Relaxed surfaces of AcLaN2 (Pmm2)

Miller indices refer to the conventional cell with roughly a = 3.9 Å, b = 5.3 Å, c = 3.9 Å. A slab's termination, or an adsorbate's site, needn't be the most stable one. Unless it was free, the lattice is the bulk crystal's, which may come from another functional.

A (010) slab (3 Ac, 3 La and 6 N atoms), relaxed in r2SCAN+rVV10 with the first 4 atoms held:
12
Lattice="3.8986 0 0 0 3.9005 0 0 0 28.9083" pbc="T T F"
La 1.949 1.988 13.143
N 0 3.487 13.143
Ac 0 0.02 15.765
N 1.949 1.748 15.765
La 1.949 2.013 7.94
N 0 3.444 8.05
N 1.949 1.883 10.409
Ac 0 0.05 10.492
La 1.949 1.983 18.424
N 0 3.673 18.515
N 1.949 1.73 20.789
Ac 0 3.87 21.004

A (100) slab (8 Ac, 8 La and 16 N atoms), relaxed in r2SCAN+rVV10:
32
Lattice="5.2433 0 0 0 7.801 0 0 0 31.3943" pbc="T T F"
Ac 0 0.136 8.171
N 2.622 0.134 8.532
N 0 1.796 9.951
La 2.622 1.917 9.97
La 2.622 6.096 9.968
N 0 6.25 9.95
Ac 0 3.944 11.628
N 2.622 0.323 11.779
N 2.622 4.297 11.888
Ac 0 0.036 11.953
N 0 2.242 13.615
La 2.622 1.955 13.721
La 2.622 5.805 13.796
N 0 5.941 13.848
N 2.622 0.404 15.605
Ac 0 3.868 15.606
N 2.622 4.305 15.79
Ac 0 7.768 15.788
N 0 2.04 17.546
La 2.622 1.905 17.598
La 2.622 5.856 17.673
N 0 6.142 17.779
Ac 0 3.936 19.441
N 2.622 0.396 19.506
N 2.622 4.224 19.615
Ac 0 0.044 19.766
La 2.622 2.196 21.426
N 0 2.35 21.444
N 0 5.697 21.444
La 2.622 5.817 21.424
N 2.622 4.034 22.862
Ac 0 4.037 23.223

A (010) slab (6 Ac, 6 La and 12 N atoms), relaxed in r2SCAN+rVV10:
24
Lattice="3.8986 0 0 0 7.801 0 0 0 31.53" pbc="T T F"
La 1.949 5.696 8.06
N 0 6.758 8.148
Ac 0 0.1 10.382
N 1.949 5.687 10.542
Ac 0 3.853 10.624
N 1.949 1.925 10.785
N 0 3.667 13.039
La 1.949 6.002 13.089
N 0 7.573 13.122
La 1.949 1.985 13.152
Ac 0 3.978 15.733
N 1.949 5.701 15.707
Ac 0 0.078 15.797
N 1.949 1.8 15.823
La 1.949 2.102 18.441
N 0 3.672 18.408
La 1.949 5.885 18.378
N 0 7.567 18.491
N 1.949 5.825 20.745
Ac 0 7.753 20.906
N 1.949 1.787 20.988
Ac 0 4.001 21.148
N 0 2.857 23.382
La 1.949 1.796 23.47

A (010) slab (4 Ac, 4 La and 8 N atoms), relaxed in r2SCAN+rVV10 with the first 4 atoms held:
16
Lattice="3.8986 0 0 0 3.9005 0 0 0 34.1516" pbc="T T F"
Ac 0 0.02 15.765
N 1.949 1.748 15.765
La 1.949 1.988 18.387
N 0 3.487 18.387
La 1.949 2 7.961
N 0 3.439 8.076
N 1.949 1.87 10.415
Ac 0 0.035 10.512
La 1.949 1.975 13.152
N 0 3.438 13.179
N 1.949 1.706 20.967
Ac 0 3.896 21.007
La 1.949 1.954 23.661
N 0 3.632 23.762
N 1.949 1.705 26.021
Ac 0 3.837 26.241
